Relaxed surfaces of Ga2Zn4CuAg5 (Pmm2)

Miller indices refer to the conventional cell with roughly a = 4.5 Å, b = 8.6 Å, c = 4.8 Å. A slab's termination, or an adsorbate's site, needn't be the most stable one. Unless it was free, the lattice is the bulk crystal's, which may come from another functional.

A (001) slab (10 Ag, 2 Cu, 4 Ga and 8 Zn atoms), relaxed in r2SCAN with the first 12 atoms held:
24
Lattice="4.4561 0 0 0 8.6325 0 0 0 22.4706" pbc="T T F"
Ag 0 1.547 6.071
Ag 0 7.086 6.071
Cu 0 4.316 6.249
Ga 2.228 0 6.303
Zn 2.228 3.024 6.48
Zn 2.228 5.609 6.48
Ga 0 0 8.335
Zn 0 2.981 8.33
Zn 0 5.651 8.33
Ag 2.228 1.48 8.986
Ag 2.228 7.152 8.986
Ag 2.228 4.316 9.18
Ag 0 1.514 10.822
Cu 0 4.316 10.828
Ag 0 7.119 10.822
Ga 2.228 0 11.408
Zn 2.228 2.968 11.468
Zn 2.228 5.664 11.468
Zn 0 2.955 13.202
Zn 0 5.677 13.202
Ga 0 0 13.48
Ag 2.228 1.478 13.726
Ag 2.228 7.154 13.726
Ag 2.228 4.316 13.842

A (001) slab (10 Ag, 2 Cu, 4 Ga and 8 Zn atoms), relaxed in r2SCAN with the first 12 atoms held:
24
Lattice="4.4561 0 0 0 8.6325 0 0 0 22.4706" pbc="T T F"
Ag 2.228 4.316 6.078
Ag 2.228 1.474 6.221
Ag 2.228 7.159 6.221
Ga 0 0 6.547
Zn 0 2.949 6.745
Zn 0 5.684 6.745
Zn 2.228 2.99 8.449
Zn 2.228 5.642 8.449
Ga 2.228 0 8.562
Cu 0 4.316 9.117
Ag 0 1.573 9.18
Ag 0 7.06 9.18
Ag 2.228 4.316 10.804
Ag 2.228 1.448 11.051
Ag 2.228 7.185 11.051
Zn 0 2.962 11.531
Zn 0 5.671 11.531
Ga 0 0 11.591
Zn 2.228 3.029 13.475
Zn 2.228 5.604 13.475
Cu 0 4.316 13.621
Ga 2.228 0 13.724
Ag 0 1.551 13.842
Ag 0 7.081 13.842

A (001) slab with H added as an adsorbate (20 Ag, 4 Cu, 8 Ga, 1 H and 16 Zn atoms), relaxed in r2SCAN with the first 24 atoms held:
49
Lattice="-8.9121 0 0 -4.4561 -8.6325 0 0 0 22.4706" pbc="T T F"
Ag -6.684 -4.316 6.078
Ag -2.228 -4.316 6.078
Ag -11.14 -7.159 6.221
Ag -6.684 -7.159 6.221
Ag -6.684 -1.474 6.221
Ag -2.228 -1.474 6.221
Ga -4.456 0 6.547
Ga 0 0 6.547
Zn -8.912 -5.684 6.745
Zn -4.456 -5.684 6.745
Zn -8.912 -2.949 6.745
Zn -4.456 -2.949 6.745
Zn -11.14 -5.642 8.449
Zn -6.684 -5.642 8.449
Zn -6.684 -2.99 8.449
Zn -2.228 -2.99 8.449
Ga -6.684 0 8.562
Ga -2.228 0 8.562
Cu -8.912 -4.316 9.117
Cu -4.456 -4.316 9.117
Ag -8.912 -7.06 9.18
Ag -4.456 -7.06 9.18
Ag -8.912 -1.573 9.18
Ag -4.456 -1.573 9.18
Ag -11.128 -4.316 10.841
Ag -6.698 -4.316 10.817
Ag -11.164 -7.182 11.058
Ag -6.68 -7.18 11.105
Ag -6.68 -1.452 11.105
Ag -2.251 -1.451 11.058
Ga -8.927 -8.614 11.541
Zn -8.9 -5.676 11.505
Zn -4.446 -5.647 11.512
Zn -8.9 -2.957 11.505
Zn -4.446 -2.986 11.512
Ga -0.015 -0.019 11.541
Zn -10.619 -5.72 13.509
Cu -8.341 -4.316 13.516
Zn -1.707 -2.912 13.509
Zn -6.174 -5.583 13.612
Cu -3.926 -4.316 13.598
Zn -6.174 -3.049 13.612
Ag -8.323 -7.089 13.814
Ag -3.982 -7.136 13.756
Ag -8.323 -1.544 13.814
Ag -3.982 -1.497 13.756
Ga -10.652 -8.559 13.854
Ga -1.74 -0.073 13.854
H -2.473 -4.316 14.395

A (001) slab with H added as an adsorbate (20 Ag, 4 Cu, 8 Ga, 1 H and 16 Zn atoms), relaxed in r2SCAN with the first 24 atoms held:
49
Lattice="-8.9121 0 0 -4.4561 -8.6325 0 0 0 22.4706" pbc="T T F"
Ag -6.684 -4.316 6.078
Ag -2.228 -4.316 6.078
Ag -11.14 -7.159 6.221
Ag -6.684 -7.159 6.221
Ag -6.684 -1.474 6.221
Ag -2.228 -1.474 6.221
Ga -4.456 0 6.547
Ga 0 0 6.547
Zn -8.912 -5.684 6.745
Zn -4.456 -5.684 6.745
Zn -8.912 -2.949 6.745
Zn -4.456 -2.949 6.745
Zn -11.14 -5.642 8.449
Zn -6.684 -5.642 8.449
Zn -6.684 -2.99 8.449
Zn -2.228 -2.99 8.449
Ga -6.684 0 8.562
Ga -2.228 0 8.562
Cu -8.912 -4.316 9.117
Cu -4.456 -4.316 9.117
Ag -8.912 -7.06 9.18
Ag -4.456 -7.06 9.18
Ag -8.912 -1.573 9.18
Ag -4.456 -1.573 9.18
Ag -6.705 -4.289 10.812
Ag -11.133 -4.31 10.869
Ag -2.233 -1.429 11.039
Ag -6.693 -7.165 11.068
Ag -11.144 -7.149 11.135
Ag -6.673 -1.426 11.089
Zn -8.885 -5.65 11.523
Zn -4.473 -5.633 11.471
Zn -4.445 -2.966 11.534
Zn -8.89 -2.93 11.517
Ga -8.908 -8.631 11.564
Ga -4.462 -8.621 11.56
Zn -6.302 -5.574 13.504
Zn -1.782 -2.929 13.54
Zn -10.626 -5.548 13.556
Cu -8.452 -4.267 13.597
Cu -3.993 -4.303 13.618
Zn -6.249 -3.034 13.65
Ag -8.452 -7.081 13.834
Ag -4.024 -7.111 13.791
Ag -8.414 -1.516 13.836
Ag -4 -1.536 13.817
Ga -6.238 -0.005 13.809
Ga -1.82 0 13.79
H -3.194 -5.434 14.528

A (001) slab (20 Ag, 4 Cu, 8 Ga and 16 Zn atoms), relaxed in r2SCAN with the first 24 atoms held:
48
Lattice="-8.9121 0 0 -4.4561 -8.6325 0 0 0 22.4706" pbc="T T F"
Ag -6.684 -4.316 6.078
Ag -2.228 -4.316 6.078
Ag -11.14 -7.159 6.221
Ag -6.684 -7.159 6.221
Ag -6.684 -1.474 6.221
Ag -2.228 -1.474 6.221
Ga -4.456 0 6.547
Ga 0 0 6.547
Zn -8.912 -5.684 6.745
Zn -4.456 -5.684 6.745
Zn -8.912 -2.949 6.745
Zn -4.456 -2.949 6.745
Zn -11.14 -5.642 8.449
Zn -6.684 -5.642 8.449
Zn -6.684 -2.99 8.449
Zn -2.228 -2.99 8.449
Ga -6.684 0 8.562
Ga -2.228 0 8.562
Cu -8.912 -4.316 9.117
Cu -4.456 -4.316 9.117
Ag -8.912 -7.06 9.18
Ag -4.456 -7.06 9.18
Ag -8.912 -1.573 9.18
Ag -4.456 -1.573 9.18
Ag -6.687 -4.316 10.814
Ag -2.23 -4.316 10.818
Ag -11.146 -7.182 11.072
Ag -6.69 -7.181 11.076
Ag -6.69 -1.452 11.076
Ag -2.234 -1.45 11.072
Zn -8.907 -5.656 11.527
Zn -4.45 -5.656 11.526
Zn -8.907 -2.976 11.527
Zn -4.45 -2.977 11.526
Ga -4.465 0 11.571
Ga -0.009 0 11.571
Zn -10.763 -5.591 13.61
Zn -6.307 -5.587 13.596
Cu -8.51 -4.316 13.621
Cu -4.049 -4.316 13.62
Zn -6.307 -3.045 13.596
Zn -1.851 -3.042 13.61
Ga -10.765 -8.622 13.791
Ag -8.491 -7.083 13.812
Ag -4.046 -7.082 13.813
Ag -4.046 -1.551 13.813
Ag -8.491 -1.55 13.812
Ga -1.853 -0.01 13.791

A (001) slab with CO added as an adsorbate (20 Ag, 1 C, 4 Cu, 8 Ga, 1 O and 16 Zn atoms), relaxed in r2SCAN with the first 24 atoms held:
50
Lattice="-8.9121 0 0 -4.4561 -8.6325 0 0 0 22.4706" pbc="T T F"
Ag -6.684 -4.316 6.078
Ag -2.228 -4.316 6.078
Ag -11.14 -7.159 6.221
Ag -6.684 -7.159 6.221
Ag -6.684 -1.474 6.221
Ag -2.228 -1.474 6.221
Ga -4.456 0 6.547
Ga 0 0 6.547
Zn -8.912 -5.684 6.745
Zn -4.456 -5.684 6.745
Zn -8.912 -2.949 6.745
Zn -4.456 -2.949 6.745
Zn -11.14 -5.642 8.449
Zn -6.684 -5.642 8.449
Zn -6.684 -2.99 8.449
Zn -2.228 -2.99 8.449
Ga -6.684 0 8.562
Ga -2.228 0 8.562
Cu -8.912 -4.316 9.117
Cu -4.456 -4.316 9.117
Ag -8.912 -7.06 9.18
Ag -4.456 -7.06 9.18
Ag -8.912 -1.573 9.18
Ag -4.456 -1.573 9.18
Ag -11.129 -4.316 10.784
Ag -6.696 -4.316 10.783
Ag -11.173 -7.181 11.068
Ag -6.653 -7.182 11.068
Ag -6.652 -1.451 11.068
Ag -2.26 -1.451 11.068
Zn -8.912 -5.676 11.548
Zn -8.912 -2.956 11.548
Ga -8.913 -8.592 11.563
Ga -8.913 -0.041 11.563
Zn -4.456 -5.6 11.652
Zn -4.456 -3.033 11.652
Zn -11.133 -5.604 13.473
Zn -6.691 -5.603 13.473
Zn -6.691 -3.029 13.473
Zn -2.221 -3.029 13.473
Cu -8.912 -4.316 13.65
Ag -4.456 -7.138 13.818
Ag -4.456 -1.494 13.818
Ga -6.684 0 13.785
Ga -2.228 -0.001 13.785
Ag -8.912 -7.079 13.885
Ag -8.912 -1.554 13.884
Cu -4.457 -4.316 13.958
C -4.46 -4.318 15.811
O -4.462 -4.319 16.95

A (001) slab with CO added as an adsorbate (20 Ag, 1 C, 4 Cu, 8 Ga, 1 O and 16 Zn atoms), relaxed in r2SCAN with the first 24 atoms held:
50
Lattice="-8.9121 0 0 -4.4561 -8.6325 0 0 0 22.4706" pbc="T T F"
Ag -8.912 -7.086 6.071
Ag -4.456 -7.086 6.071
Ag -8.912 -1.547 6.071
Ag -4.456 -1.547 6.071
Cu -8.912 -4.316 6.249
Cu -4.456 -4.316 6.249
Ga -6.684 0 6.303
Ga -2.228 0 6.303
Zn -11.14 -5.609 6.48
Zn -6.684 -5.609 6.48
Zn -6.684 -3.024 6.48
Zn -2.228 -3.024 6.48
Zn -8.912 -5.651 8.33
Zn -4.456 -5.651 8.33
Zn -8.912 -2.981 8.33
Zn -4.456 -2.981 8.33
Ga -4.456 0 8.335
Ga 0 0 8.335
Ag -11.14 -7.152 8.986
Ag -6.684 -7.152 8.986
Ag -6.684 -1.48 8.986
Ag -2.228 -1.48 8.986
Ag -6.684 -4.316 9.18
Ag -2.228 -4.316 9.18
Ag -8.933 -7.118 10.837
Ag -4.435 -7.118 10.837
Cu -8.903 -4.317 10.81
Cu -4.466 -4.317 10.81
Ag -8.933 -1.515 10.837
Ag -4.436 -1.515 10.837
Ga -6.684 -8.604 11.388
Ga -6.684 -0.028 11.388
Zn -6.684 -5.668 11.474
Zn -11.14 -5.606 11.542
Zn -6.684 -2.966 11.474
Zn -2.228 -3.026 11.539
Zn -8.913 -5.663 13.22
Zn -4.456 -5.663 13.22
Zn -8.912 -2.972 13.217
Zn -4.456 -2.972 13.217
Ga -4.456 -0.001 13.56
Ga 0 -0.001 13.56
Ag -11.14 -7.18 13.691
Ag -2.228 -1.454 13.689
Ag -6.684 -7.151 13.752
Ag -6.684 -1.483 13.751
Ag -6.684 -4.317 13.857
Ag -2.228 -4.317 14.053
C -2.228 -4.249 16.196
O -2.228 -4.159 17.323

A (001) slab (20 Ag, 4 Cu, 8 Ga and 16 Zn atoms), relaxed in HSE06+D4 with the first 24 atoms held:
48
Lattice="-8.9121 0 0 -4.4561 -8.6325 0 0 0 22.4706" pbc="T T F"
Ag -6.684 -4.316 6.078
Ag -2.228 -4.316 6.078
Ag -11.14 -7.159 6.221
Ag -6.684 -7.159 6.221
Ag -6.684 -1.474 6.221
Ag -2.228 -1.474 6.221
Ga -4.456 0 6.547
Ga 0 0 6.547
Zn -8.912 -5.684 6.745
Zn -4.456 -5.684 6.745
Zn -8.912 -2.949 6.745
Zn -4.456 -2.949 6.745
Zn -11.14 -5.642 8.449
Zn -6.684 -5.642 8.449
Zn -6.684 -2.99 8.449
Zn -2.228 -2.99 8.449
Ga -6.684 0 8.562
Ga -2.228 0 8.562
Cu -8.912 -4.316 9.117
Cu -4.456 -4.316 9.117
Ag -8.912 -7.06 9.18
Ag -4.456 -7.06 9.18
Ag -8.912 -1.573 9.18
Ag -4.456 -1.573 9.18
Ag -6.684 -4.316 10.8
Ag -2.228 -4.316 10.8
Ag -11.14 -7.187 11.005
Ag -6.684 -7.187 11.005
Ag -6.684 -1.445 11.005
Ag -2.228 -1.445 11.005
Zn -8.912 -5.671 11.547
Zn -4.456 -5.671 11.547
Zn -8.912 -2.962 11.547
Zn -4.456 -2.962 11.547
Ga -4.456 0 11.54
Ga 0 0 11.54
Zn -11.14 -5.608 13.485
Zn -6.684 -5.608 13.485
Zn -6.684 -3.025 13.485
Zn -2.228 -3.025 13.485
Ga -6.684 0 13.624
Ga -2.228 0 13.624
Cu -8.912 -4.316 13.691
Cu -4.456 -4.316 13.691
Ag -8.912 -7.105 13.854
Ag -4.456 -7.105 13.854
Ag -8.912 -1.527 13.854
Ag -4.456 -1.527 13.854

A (001) slab with CO added as an adsorbate (20 Ag, 1 C, 4 Cu, 8 Ga, 1 O and 16 Zn atoms), relaxed in HSE06+D4 with the first 24 atoms held:
50
Lattice="-8.9121 0 0 -4.4561 -8.6325 0 0 0 22.4706" pbc="T T F"
Ag -6.684 -4.316 6.078
Ag -2.228 -4.316 6.078
Ag -11.14 -7.159 6.221
Ag -6.684 -7.159 6.221
Ag -6.684 -1.474 6.221
Ag -2.228 -1.474 6.221
Ga -4.456 0 6.547
Ga 0 0 6.547
Zn -8.912 -5.684 6.745
Zn -4.456 -5.684 6.745
Zn -8.912 -2.949 6.745
Zn -4.456 -2.949 6.745
Zn -11.14 -5.642 8.449
Zn -6.684 -5.642 8.449
Zn -6.684 -2.99 8.449
Zn -2.228 -2.99 8.449
Ga -6.684 0 8.562
Ga -2.228 0 8.562
Cu -8.912 -4.316 9.117
Cu -4.456 -4.316 9.117
Ag -8.912 -7.06 9.18
Ag -4.456 -7.06 9.18
Ag -8.912 -1.573 9.18
Ag -4.456 -1.573 9.18
Ag -11.125 -4.316 10.779
Ag -6.699 -4.316 10.779
Ag -11.165 -7.185 11.005
Ag -6.66 -7.185 11.005
Ag -6.66 -1.447 11.005
Ag -2.252 -1.447 11.005
Ga -8.912 -8.602 11.522
Zn -8.912 -5.688 11.545
Zn -8.912 -2.945 11.545
Ga -8.913 -0.031 11.522
Zn -4.456 -5.617 11.62
Zn -4.456 -3.015 11.62
Zn -11.138 -5.622 13.429
Zn -6.688 -5.622 13.429
Zn -6.688 -3.011 13.429
Zn -2.225 -3.011 13.429
Cu -8.913 -4.316 13.671
Ga -6.685 0 13.656
Ga -2.229 0 13.657
Ag -4.457 -7.15 13.806
Ag -4.457 -1.483 13.806
Ag -8.913 -7.099 13.875
Cu -4.457 -4.316 13.924
Ag -8.913 -1.533 13.876
C -4.458 -4.317 15.807
O -4.458 -4.317 16.937
